Relaxed surfaces of Zr3Te (I-4)

Miller indices refer to the conventional cell with roughly a = 11.2 Å, c = 5.6 Å. A slab's termination, or an adsorbate's site, needn't be the most stable one. Unless it was free, the lattice is the bulk crystal's, which may come from another functional.

A (110) slab (8 Te and 24 Zr atoms), relaxed in PBEsol:
32
Lattice="5.5974 0 0 2.7987 7.9599 0 0 0 29.4004" pbc="T T F"
Zr 5.795 3.685 7.848
Te 4.048 5.999 7.759
Zr 6.879 6.549 7.969
Zr 1.391 0.89 8.346
Te 4.168 1.434 8.498
Zr 2.639 3.877 9.297
Zr 5.792 5.406 10.512
Zr 2.772 7.141 10.457
Zr 5.773 2.456 10.855
Zr 2.771 0.752 10.988
Zr 2.607 4.164 12.249
Te 4.361 6.533 12.753
Te 4.071 1.943 13.302
Zr 7.15 7.01 13.387
Zr 1.276 1.279 13.743
Zr 5.677 4.225 13.926
Zr 2.879 3.735 15.474
Zr 4.074 6.68 15.657
Zr 4.351 0.95 16.014
Te 6.87 6.017 16.099
Te 1.562 1.427 16.647
Zr 5.406 3.796 17.152
Zr 5.57 7.208 18.413
Zr 2.974 5.504 18.545
Zr 5.571 0.819 18.943
Zr 2.993 2.554 18.889
Zr 5.438 4.083 20.104
Te 6.967 6.526 20.902
Zr 4.19 7.07 21.054
Zr 4.081 1.411 21.431
Te 1.249 1.961 21.641
Zr 2.996 4.275 21.552

A (101) slab (12 Te and 36 Zr atoms), relaxed in PBEsol with the first 21 atoms held:
48
Lattice="8.4376 0 0 0.9283 8.3864 0 0 0 29.7211" pbc="T T F"
Zr 5.864 0.525 12.003
Te 7.961 2.774 12.197
Te 4.105 8.03 12.512
Zr 2.546 5.564 12.627
Zr 2.353 2.391 12.838
Zr 5.385 3.581 13.164
Te 8.518 7.152 13.568
Zr 5.698 6.343 14.197
Zr 8.622 4.437 14.503
Zr 4.484 1.186 14.836
Zr 7.658 1.438 14.761
Zr 2.555 7.707 14.949
Zr 3.363 4.567 15.398
Te 1.862 2.142 15.692
Zr 6.143 3.944 16.221
Zr 8.022 6.899 16.433
Zr 4.936 7.249 17.015
Te 6.104 1.111 17.209
Te 2.248 6.367 17.524
Zr 0.69 3.901 17.639
Zr 0.497 0.729 17.85
Te 5.151 1.467 7.446
Zr 4.749 7.138 7.781
Zr 4.208 4.226 7.981
Te 1.029 0.454 8.348
Zr 7.11 5.204 8.313
Zr 7.508 7.967 9.248
Zr 2.169 6.113 9.455
Zr 6.355 2.851 9.806
Zr 1.105 3.095 9.768
Zr 3.517 0.897 9.867
Zr 5.254 6.191 10.499
Te 3.748 3.749 10.721
Zr 8.08 5.56 11.194
Zr 0.511 0.178 11.305
Zr 3.513 1.854 18.149
Te 6.74 5.476 18.59
Zr 3.898 4.645 19.051
Zr 6.743 2.765 19.544
Zr 6.641 8.128 19.731
Zr 3.481 7.843 19.913
Zr 0.797 5.986 20.016
Zr 1.57 2.901 20.26
Te 8.329 0.484 20.785
Zr 4.332 2.473 21.13
Zr 5.938 5.275 21.337
Zr 3.121 5.313 21.775
Te 5.167 7.941 22.282

A (121) slab (12 Te and 36 Zr atoms), relaxed in PBEsol with the first 18 atoms held:
48
Lattice="8.4376 0 0 2.785 11.2294 0 0 0 26.2067" pbc="T T F"
Zr 6.143 3.43 11.243
Zr 3.282 11.055 11.221
Te 6.104 0.454 11.623
Zr 3.363 4.355 11.701
Zr 5.698 6.48 11.984
Te 8.518 7.485 12.185
Te 1.862 2.053 12.521
Zr 8.622 4.637 12.561
Te 4.105 8.741 12.739
Zr 6.793 9.758 12.801
Zr 9.879 9.704 13.478
Zr 4.484 1.58 13.714
Zr 7.658 1.839 13.669
Zr 2.546 6.484 13.737
Zr 5.385 4.469 14.141
Zr 4.411 11.089 14.445
Zr 2.353 3.551 14.964
Zr 7.999 7.154 14.986
Te 7.001 7.852 7.838
Zr 7.021 10.902 7.854
Zr 1.628 0.58 8.346
Te 6.797 3.712 8.306
Zr 3.998 2.762 8.651
Te 2.636 9.524 8.682
Te 2.281 5.092 8.83
Zr 6.676 0.882 8.895
Zr 5.024 5.903 9.192
Zr 8.075 5.962 9.796
Zr 5.306 9.048 9.896
Zr 0.751 2.83 9.952
Zr 8.49 9.331 9.975
Zr 3.516 0.706 10.58
Zr 2.599 7.373 10.679
Te 7.962 4.207 15.312
Zr 5.254 8.03 15.341
Zr 7.553 10.19 15.681
Te 3.727 5.813 16.131
Te 7.629 0.007 16.27
Zr 5.811 2.373 16.318
Zr 2.11 8.326 16.295
Te 3.186 1.239 16.655
Zr 9.042 2.457 17.229
Zr 9.569 5.557 17.319
Zr 6.258 5.312 17.388
Zr 4.614 10.005 17.353
Zr 7.1 8.048 17.749
Zr 3.519 3.795 18.033
Zr 4.222 7.287 18.446

A (301) slab (16 Te and 48 Zr atoms), relaxed in PBEsol with the first 23 atoms held:
64
Lattice="11.257 0 0 5.6285 10.1082 0 0 0 27.4052" pbc="T T F"
Zr 5.84 0.984 11.937
Zr 7.736 9.488 11.891
Zr 7.22 4.516 12.134
Zr 12.416 5.799 12.136
Zr 5.417 7.405 12.41
Zr 12.181 2.663 12.543
Zr 4.037 4.28 12.486
Zr 13.703 9.025 12.874
Te 10.903 0.059 13.306
Zr 8.811 2.028 13.259
Te 8.013 6.925 13.578
Zr 10.098 4.769 13.672
Zr 10.333 8.604 13.734
Zr 3.521 1.295 14.061
Te 5.982 2.862 14.151
Te 14.501 6.531 14.166
Zr 13.365 4.029 15.008
Zr 5.84 5.633 15.054
Zr 6.788 0.34 15.253
Zr 7.22 9.165 15.251
Zr 11.045 1.947 15.527
Zr 15.294 8.93 15.603
Zr 12.181 7.313 15.66
Te 11.623 3.794 7.77
Te 8.834 7.338 7.919
Zr 15.583 9.433 7.912
Zr 9.271 2.064 8.053
Zr 11.504 6.493 8.925
Zr 7.933 4.798 8.981
Zr 12.831 10.043 9.077
Zr 1.029 1.269 9.168
Zr 5.477 2.547 9.278
Zr 9.637 9.696 9.42
Zr 6.478 8.182 9.524
Zr 13.633 4.325 9.781
Te 5.196 5.465 9.941
Zr 14.377 7.5 10.155
Te 8.015 2.306 10.546
Zr 10.432 3.895 10.593
Zr 10.042 0.194 10.651
Zr 9.149 6.693 10.92
Te 3.249 1.883 11.032
Te 11.586 8.324 11.073
Zr 8.102 3.496 15.987
Te 10.904 4.705 16.382
Zr 8.815 6.678 16.391
Te 2.409 1.503 16.598
Zr 4.7 3.127 16.759
Zr 10.171 9.488 16.885
Zr 3.477 5.937 17.184
Te 8.909 1.007 17.408
Te 5.894 7.579 17.405
Zr 0.418 0.322 18.139
Zr 13.207 8.632 18.068
Zr 6.799 4.895 18.153
Zr 12.797 3.651 18.36
Zr 6.384 1.702 18.627
Zr 9.645 3.559 18.638
Zr 11.002 6.557 18.587
Zr 8.253 8.305 18.822
Zr 3.293 1.281 19.281
Zr 4.363 3.919 19.605
Te 10.904 9.268 19.818
Te 13.584 6.126 19.892

A (141) slab (20 Te and 60 Zr atoms), relaxed in PBEsol with the first 31 atoms held:
80
Lattice="11.5696 0 0 -1.4143 12.492 0 0 0 27.3573" pbc="T T F"
Zr 5.939 9.392 11.454
Te 9.762 0.78 11.577
Te 5.597 1 12.408
Zr 9.588 5.6 12.433
Zr 1.776 6.146 12.496
Zr -0.227 2.93 12.757
Zr 0.459 10.5 12.801
Zr 7.941 2.644 12.909
Te 4.128 7.797 13.003
Zr 3.48 10.805 13.149
Zr 2.7 1.044 13.184
Zr 4.993 3.755 13.159
Zr 8.564 8.877 13.155
Zr 6.557 11.745 13.304
Zr 6.694 6.475 13.437
Te -0.41 7.744 13.608
Zr 10.001 12.36 13.908
Te 2.254 3.748 14.031
Te 9.659 3.968 14.862
Zr 2.081 8.568 14.887
Zr 5.838 9.114 14.95
Zr 3.835 5.898 15.211
Zr 5.936 0.976 15.255
Zr 0.433 5.612 15.363
Te 8.19 10.765 15.457
Zr 8.957 1.281 15.603
Zr 6.762 4.012 15.638
Zr 9.055 6.723 15.613
Zr 1.057 11.845 15.609
Zr 0.464 2.221 15.758
Zr -0.813 9.443 15.89
Te 7.649 7.504 7.243
Zr -0.196 11.966 7.79
Te 7.497 1.948 8.004
Zr 1.624 9.353 7.97
Zr 3.934 4.561 8.16
Zr 10.017 9.113 8.151
Zr 6.807 4.921 8.332
Te 3.111 1.672 8.498
Zr 9.908 5.944 8.541
Zr 4.89 7.597 8.491
Zr 7.17 10.161 8.461
Zr 10.042 0.475 8.57
Zr 0.453 2.908 8.601
Te 4.3 10.422 8.807
Zr 1.924 6.445 9.139
Zr 5.486 2.639 10.004
Zr 9.266 3.184 9.998
Te 0.171 10.463 10.075
Zr 7.902 7.53 10.246
Zr 5.904 12.452 10.245
Zr 2.534 12.112 10.38
Te 0.027 4.872 10.586
Zr 0.933 0.747 10.68
Zr -0.552 7.799 10.688
Zr 4.524 5.9 10.795
Zr 2.608 8.809 10.779
Zr 8.852 10.566 10.776
Zr 2.578 3.47 10.888
Te 7.115 4.773 11.171
Te 3.651 10.718 16.025
Zr 3.86 2.693 16.349
Te 6.296 6.749 16.391
Zr 6.137 11.53 17.306
Zr 9.754 12.071 17.416
Zr 9.852 3.801 17.631
Te 2.233 6.967 17.569
Zr 7.895 8.814 17.637
Zr 1.639 4.147 17.844
Zr 4.638 8.717 17.78
Zr 1.434 9.808 17.812
Zr 10.731 6.889 17.935
Zr 6.522 2.355 17.972
Te 1.956 1.146 18.068
Zr 4.669 5.04 18.052
Zr 4.639 0.044 18.206
Zr 7.819 5.573 18.484
Te 9.082 1.126 18.685
Te 10.35 9.638 18.966
Zr 3.93 2.68 19.477

A (411) slab (20 Te and 60 Zr atoms), relaxed in PBEsol with the first 26 atoms held:
80
Lattice="11.5696 0 0 1.4143 12.492 0 0 0 26.8388" pbc="T T F"
Zr 4.875 5.507 11.194
Zr 1.567 0.431 11.487
Zr 9.692 1.14 11.977
Te 11.98 5.914 12.408
Zr 7.074 10.205 12.438
Te 7.441 5.329 12.574
Zr 3.673 10.11 12.748
Zr 3.603 2.671 12.812
Zr 0.582 3.07 13.047
Zr 9.489 7.325 12.977
Zr 6.839 0.651 13.269
Te 12.761 11.514 13.311
Te 5.356 12.371 13.371
Zr 5.732 7.489 13.501
Zr 10.022 10.659 13.482
Zr 3.005 5.682 13.605
Zr 12.383 8.475 13.648
Zr 9.075 3.399 13.94
Zr 5.63 4.108 14.431
Zr 1.598 0.681 14.892
Te 7.918 8.882 14.862
Te 3.379 8.297 15.027
Zr 9.766 0.586 15.202
Zr 11.11 5.639 15.266
Zr 5.427 10.293 15.43
Zr 8.089 6.038 15.501
Te 8.406 0.111 7.322
Te 5.39 11.861 7.621
Zr 3.604 4.114 7.711
Te 1.754 6.42 7.915
Zr 11.791 4.028 7.979
Te 9.237 5.457 8.144
Zr 5.955 1.491 8.216
Zr 1.421 9.26 8.24
Zr 10.203 9.916 8.287
Zr 2.297 1.55 8.598
Zr 4.56 6.901 8.592
Zr 6.513 4.501 8.699
Zr 8.963 2.473 8.838
Zr 12.329 12.321 8.89
Zr 7.122 10.091 9.139
Zr 3.532 10.69 9.602
Zr 11.164 7.168 9.77
Te 4.398 2.887 10.106
Te 11.548 2.395 10.206
Zr 7.721 7.062 10.157
Zr 1.952 4.573 10.345
Zr 9.165 12.18 10.331
Zr 4.652 0.03 10.562
Te 5.274 8.557 10.822
Zr 2.488 7.689 10.887
Te 9.398 9.32 10.923
Zr 12.218 10.19 10.882
Zr 9.784 4.563 10.97
Zr 7.063 2.71 11.168
Te 7.303 1.993 15.723
Te 11.434 2.888 15.733
Zr 2.754 3.72 15.799
Zr 4.567 1.145 15.942
Zr 1.715 10.431 16.021
Zr 10.501 8.663 16.078
Zr 8.45 11.432 16.072
Zr 5.025 6.357 16.431
Zr 1.59 6.993 16.842
Zr 9.14 3.593 17.373
Zr 7.139 8.531 17.521
Te 3.808 11.874 17.46
Zr 5.69 3.455 17.617
Te 11.034 11.363 17.579
Zr 11.546 1.051 17.801
Zr 3.936 8.975 17.834
Zr 10.163 6.615 18.024
Zr 0.485 4.218 18.202
Zr 6.635 11.561 18.239
Zr 7.706 0.919 18.319
Zr 2.896 2.092 18.259
Te 7.326 5.728 18.399
Te 3.312 5.054 18.458
Zr 12.203 8.934 18.663
Zr 9.2 9.721 18.934

A (211) slab (12 Te and 36 Zr atoms), relaxed in PBEsol with the first 20 atoms held:
48
Lattice="8.4376 0 0 -2.785 11.2294 0 0 0 26.546" pbc="T T F"
Zr 2.295 9.308 11.243
Zr 0.432 1.798 11.382
Zr -0.698 5.023 11.432
Te 1.776 6.505 11.56
Te 3.262 2.198 12.012
Zr 5.075 9.762 12.17
Zr 5.838 0.971 12.297
Zr -0.185 10.619 12.457
Te 6.189 7.053 12.819
Zr 4.882 4.283 13.148
Zr 1.708 4.236 13.408
Te 7.504 3.088 13.616
Zr 3.502 7.11 13.836
Zr 0.416 7.787 13.785
Zr 0.239 0.557 14.309
Zr 2.739 10.034 14.297
Zr 3.223 1.803 14.986
Zr 7.012 5.523 15.125
Zr 5.883 8.748 15.175
Te -0.08 10.23 15.303
Zr -0.496 8.825 7.842
Zr 4.118 5.406 7.99
Te 2.324 9.796 8.072
Zr 6.948 5.989 8.667
Zr 1.771 7.011 8.786
Zr 4.853 8.427 8.806
Te -0.382 3.187 8.949
Zr 6.711 0.455 9.544
Zr 3.682 0.538 9.717
Te -1.801 10.637 9.709
Zr 5.341 3.336 10.028
Zr 2.237 4.111 9.982
Zr -0.709 8.078 10.632
Zr 4.538 6.265 10.696
Zr 5.996 2.141 15.836
Te 1.403 5.892 15.848
Zr 4.068 4.703 15.957
Zr 0.732 3.081 16.208
Zr 3.037 8.077 16.637
Te 4.381 10.703 16.717
Zr -0.116 8.05 17.017
Zr 1.391 0.44 17.427
Te 5.644 6.853 17.518
Zr 1.581 10.936 17.485
Zr 3.777 2.519 17.926
Zr 6.782 4.164 17.873
Zr 6.666 1.466 18.721
Te 0.849 2.759 19.15

A (101) slab (12 Te and 36 Zr atoms), relaxed in PBEsol with the first 22 atoms held:
48
Lattice="8.4376 0 0 0.9283 8.3864 0 0 0 29.9214" pbc="T T F"
Zr 4.936 7.249 11.888
Te 6.104 1.111 12.082
Te 2.248 6.367 12.397
Zr 0.69 3.901 12.512
Zr 0.497 0.729 12.723
Zr 3.528 1.918 13.05
Te 6.661 5.49 13.454
Zr 3.842 4.681 14.082
Zr 6.766 2.774 14.389
Zr 6.73 8.162 14.646
Zr 3.556 7.91 14.722
Zr 0.698 6.044 14.835
Zr 1.506 2.905 15.284
Te 8.443 0.479 15.577
Zr 4.286 2.282 16.107
Zr 6.165 5.236 16.318
Zr 3.079 5.586 16.9
Te 5.176 7.835 17.094
Te 8.829 4.705 17.409
Zr 7.271 2.239 17.524
Zr 8.006 7.453 17.735
Zr 1.671 0.256 18.062
Zr 2.926 5.439 7.728
Zr 2.418 2.662 7.895
Zr 5.29 3.571 8.239
Te 8.482 7.208 8.263
Zr 5.589 6.324 9.154
Zr 8.807 4.484 9.364
Zr 7.687 1.454 9.645
Zr 4.481 1.219 9.689
Zr 2.628 7.575 9.725
Zr 3.417 4.496 10.452
Te 1.876 2.071 10.599
Zr 6.233 3.894 11.098
Zr 8.027 6.889 11.213
Te 4.842 3.828 18.478
Zr 2.004 3.004 19.013
Zr 4.953 1.158 19.556
Zr 4.772 6.51 19.63
Zr 1.614 6.202 19.795
Zr 7.319 4.379 19.864
Zr 8.17 1.122 20.107
Te 7.384 7.179 20.678
Zr 2.432 0.771 21.048
Zr 4.049 3.701 21.245
Zr 1.048 3.682 21.702
Te 6.58 2.598 22.07
Te 3.226 6.284 22.204

A (130) slab (12 Te and 36 Zr atoms), relaxed in PBEsol:
48
Lattice="5.5974 0 0 2.7987 17.7989 0 0 0 26.0859" pbc="T T F"
Zr 4.246 7.303 7.909
Te 1.453 7.363 8.034
Zr 5.966 3.007 8.547
Zr 2.932 9.817 8.511
Te 6.799 16.51 8.91
Zr 2.766 4.819 8.986
Zr 2.735 1.353 9.42
Zr 4.013 15.86 9.455
Te 6.818 11.932 9.55
Zr 5.465 9.333 9.929
Zr 4.04 12.641 9.875
Zr 5.533 5.891 10.085
Zr 5.609 0.564 10.641
Zr 2.894 7.555 10.69
Te 4.338 3.275 10.794
Zr 7.165 14.431 11.014
Zr 1.508 3.309 11.489
Zr 2.988 10.353 11.664
Zr 5.657 17.183 11.781
Te 4.391 14.575 11.927
Zr 5.564 11.86 12.397
Te 1.248 5.994 12.679
Zr 4.047 5.241 12.83
Zr 5.385 8.46 12.758
Zr 4.047 1.878 13.256
Zr 8.184 16.459 13.328
Te 1.248 1.125 13.407
Zr 2.765 13.058 13.688
Te 7.189 10.343 14.158
Zr 2.859 7.736 14.305
Zr 5.786 14.565 14.422
Zr 1.508 3.81 14.597
Zr 4.366 10.488 15.072
Te 4.338 3.844 15.292
Zr 5.609 6.555 15.445
Zr 5.693 17.364 15.396
Zr 5.533 1.228 16.001
Zr 6.839 12.277 16.211
Zr 2.667 15.586 16.157
Te 4.02 12.987 16.535
Zr 6.812 9.058 16.63
Zr 2.735 5.767 16.665
Zr 2.766 2.3 17.1
Te 4 8.408 17.176
Zr 5.966 4.113 17.538
Zr 5.73 15.101 17.575
Te 4.251 17.555 18.052
Zr 7.045 17.616 18.177

A (321) slab (16 Te and 48 Zr atoms), relaxed in PBEsol with the first 28 atoms held:
64
Lattice="8.4376 0 0 3.796 15.4154 0 0 0 25.1721" pbc="T T F"
Zr 7.748 5.76 10.641
Te 8.914 11.316 10.741
Zr 2.295 7.133 10.995
Zr 2.272 1.753 11.104
Zr 4.596 4.057 11.055
Zr 5.358 1.108 11.317
Zr 3.053 10.195 11.315
Zr 10.535 13.614 11.337
Zr 7.36 13.632 11.6
Zr 5.075 7.798 11.784
Zr 8.253 8.7 11.854
Te 1.776 4.491 11.983
Te 4.719 12.569 12.081
Zr 7.74 3.022 12.219
Zr 4.228 15.298 12.953
Te 6.189 5.328 13.071
Zr 5.891 10.282 13.368
Te 3.262 0.423 13.468
Zr 8.876 11.655 13.722
Zr 8.853 6.275 13.831
Zr 2.739 8.579 13.781
Zr 3.502 5.631 14.044
Zr 9.634 14.717 14.041
Zr 4.882 2.721 14.063
Zr 1.708 2.739 14.326
Zr 3.218 12.321 14.511
Zr 6.396 13.222 14.581
Te 8.357 9.014 14.709
Te 5.201 11.556 7.502
Zr 7.931 5.767 7.732
Te 2.312 6.836 7.817
Zr 1.147 1.55 8.095
Zr 4.193 2.593 8.502
Zr 7.845 12.575 8.497
Zr 10.926 11.836 8.615
Zr 10.061 14.813 8.624
Zr 3.941 9.027 8.744
Zr 4.892 5.762 8.809
Zr 9.341 9.153 8.932
Te 7.203 15.331 9.047
Zr 1.751 4.256 9.133
Zr 7.014 3.264 9.222
Te 6.662 8.054 9.167
Zr 4.799 13.797 9.438
Zr 6.079 10.776 10.223
Te 8.063 0.76 10.365
Te 7.507 1.688 14.711
Zr 5.885 7.519 14.985
Zr 6.972 4.367 15.728
Te 4.356 9.824 15.966
Zr 3.948 14.792 16.04
Zr 3.26 0.713 16.293
Te 1.323 4.953 16.352
Zr 7.005 10.92 16.407
Zr 3.048 7.223 16.54
Zr 9.37 13.155 16.478
Zr 3.983 3.795 16.616
Zr 10.008 10.253 16.666
Zr 8.257 7.355 16.931
Zr 5.979 1.166 16.957
Zr 0.637 2.239 17.12
Zr 3.814 12.212 17.49
Te 6.459 13.551 17.565
Te 5.631 6.163 17.66

A (231) slab (16 Te and 48 Zr atoms), relaxed in PBEsol with the first 24 atoms held:
64
Lattice="8.4376 0 0 -3.796 15.4154 0 0 0 26.8305" pbc="T T F"
Zr 8.006 1.199 11.151
Zr -0.744 6.192 11.282
Te 5.176 1.906 11.389
Zr 3.483 12.908 11.544
Te 0.933 3.676 11.872
Zr 1.618 8.269 11.975
Zr 4.456 6.412 12.856
Zr 3.079 0.324 12.999
Zr 6.73 3.747 13.036
Zr -1.367 9.222 13.024
Zr -1.811 12.361 13.002
Te 1.009 13.385 12.953
Zr 3.556 3.506 13.143
Zr 4.291 10.231 13.244
Te -3.404 14.738 13.185
Zr 6.165 0.436 13.668
Zr 1.425 5.721 13.877
Zr 1.113 10.714 14.009
Te -1.405 6.428 14.115
Zr 0.698 2.015 14.27
Te 2.79 8.198 14.598
Zr 3.475 12.791 14.702
Zr -2.125 10.934 15.582
Te 6.661 2.492 15.68
Te 5.903 4.152 7.282
Te 1.327 5.694 7.488
Zr 4.128 6.447 7.812
Zr 3.291 0.199 7.907
Zr 3.064 3.376 7.876
Zr 0.696 1.188 8.175
Zr -1.336 6.566 8.467
Zr 5.735 1.608 8.631
Te -0.542 12.678 8.628
Zr 1.795 8.18 8.993
Te 3.543 14.492 9.073
Zr -0.165 3.758 9.176
Te -0.814 8.876 10.092
Zr 5.23 4.638 10.168
Te 3.204 10.318 10.235
Zr 2.589 1.891 10.297
Zr 4.768 7.817 10.296
Zr -2.224 14.359 10.35
Zr 2.463 5.633 10.392
Zr -2.513 11.188 10.431
Zr 0.947 14.616 10.353
Zr 0.572 11.324 10.966
Zr 4.898 4.912 15.471
Zr 3.831 1.408 15.596
Zr 0.175 8.22 15.745
Zr 5.351 8.059 15.813
Zr 0.467 13.589 15.762
Zr -2.294 14.595 15.932
Te 2.306 3.861 16.017
Zr -0.307 5.081 16.336
Zr 3.121 10.252 16.48
Zr 3.006 15.202 16.676
Zr 2.537 6.616 16.841
Zr 0.823 1.732 17.245
Te 0.368 10.771 17.157
Te 4.579 12.506 17.417
Zr -0.218 15.403 18.062
Zr 1.888 13.031 18.319
Zr -1.216 12.821 18.447
Zr -3.247 14.925 18.887

A (210) slab (20 Te and 60 Zr atoms), relaxed in PBEsol:
80
Lattice="5.5974 0 0 0 25.1714 0 0 0 26.6615" pbc="T T F"
Te 1.122 23.885 7.367
Zr 2.744 0.959 8.04
Te 1.503 6.975 8.037
Te 4.276 20.501 7.953
Zr 0.069 16.092 8.11
Zr 4.285 6.369 8.178
Zr 3.959 23.462 8.262
Zr 1.372 4.054 8.447
Zr 0.015 9.494 8.428
Zr 5.556 13.046 8.429
Te 4.155 3.524 8.495
Zr 2.783 14.686 8.515
Zr 2.509 18.111 8.678
Zr 1.488 21.229 8.739
Zr 0.107 1.183 9.054
Zr 3.079 11.48 9.075
Zr 2.984 8.72 10.106
Zr 0.008 18.898 10.098
Zr 1.48 23.918 10.332
Te 4.048 16.557 10.421
Zr 2.696 1.998 10.732
Zr 2.804 5.407 10.658
Zr 0.024 7.137 10.656
Zr 4.059 21.663 10.745
Te 1.543 13.105 10.839
Zr 5.423 10.691 10.884
Zr 1.294 15.981 10.896
Te 4.271 24.574 10.889
Zr 4.334 13.83 11.173
Zr 0.182 3.819 11.278
Te 1.24 21.307 11.588
Zr 2.829 18.924 11.737
Zr 2.963 11.288 12.548
Zr 0.172 1.12 12.633
Te 1.308 8.964 12.601
Te 4.344 5.547 13.052
Zr 4.113 8.418 13.149
Zr 4.339 16.444 13.227
Zr 2.597 3.116 13.323
Zr 5.395 19.538 13.339
Zr 2.684 24.696 13.281
Zr 1.541 6.21 13.434
Zr 5.482 23.13 13.38
Zr 1.315 14.236 13.513
Te 1.545 17.107 13.61
Zr 2.97 21.535 14.029
Zr 0.165 11.367 14.113
Te 4.107 13.69 14.06
Zr 0.03 3.731 14.925
Te 4.039 1.347 15.074
Zr 2.981 18.835 15.384
Zr 1.535 8.825 15.488
Zr 4.092 6.673 15.766
Te 4.342 9.549 15.822
Zr 2.624 11.963 15.778
Te 1.472 23.252 15.772
Zr 1.261 0.991 15.917
Zr 5.495 20.656 15.929
Zr 2.823 15.518 16.005
Zr 0.005 17.247 16.004
Te 1.249 6.097 16.24
Zr 4.279 23.908 16.33
Zr 2.807 3.756 16.564
Zr 0.185 13.935 16.555
Zr 0.281 11.174 17.586
Zr 2.905 21.471 17.608
Zr 4.287 1.426 17.922
Zr 5.308 4.543 17.983
Zr 5.582 7.968 18.146
Zr 2.757 9.608 18.232
Zr 2.813 13.16 18.234
Zr 4.171 18.6 18.214
Te 1.356 19.13 18.167
Zr 1.16 24.363 18.4
Zr 1.486 16.286 18.484
Zr 2.868 6.562 18.551
Te 4.302 15.679 18.625
Zr 5.543 21.695 18.621
Te 1.477 2.153 18.708
Te 3.921 23.941 19.295
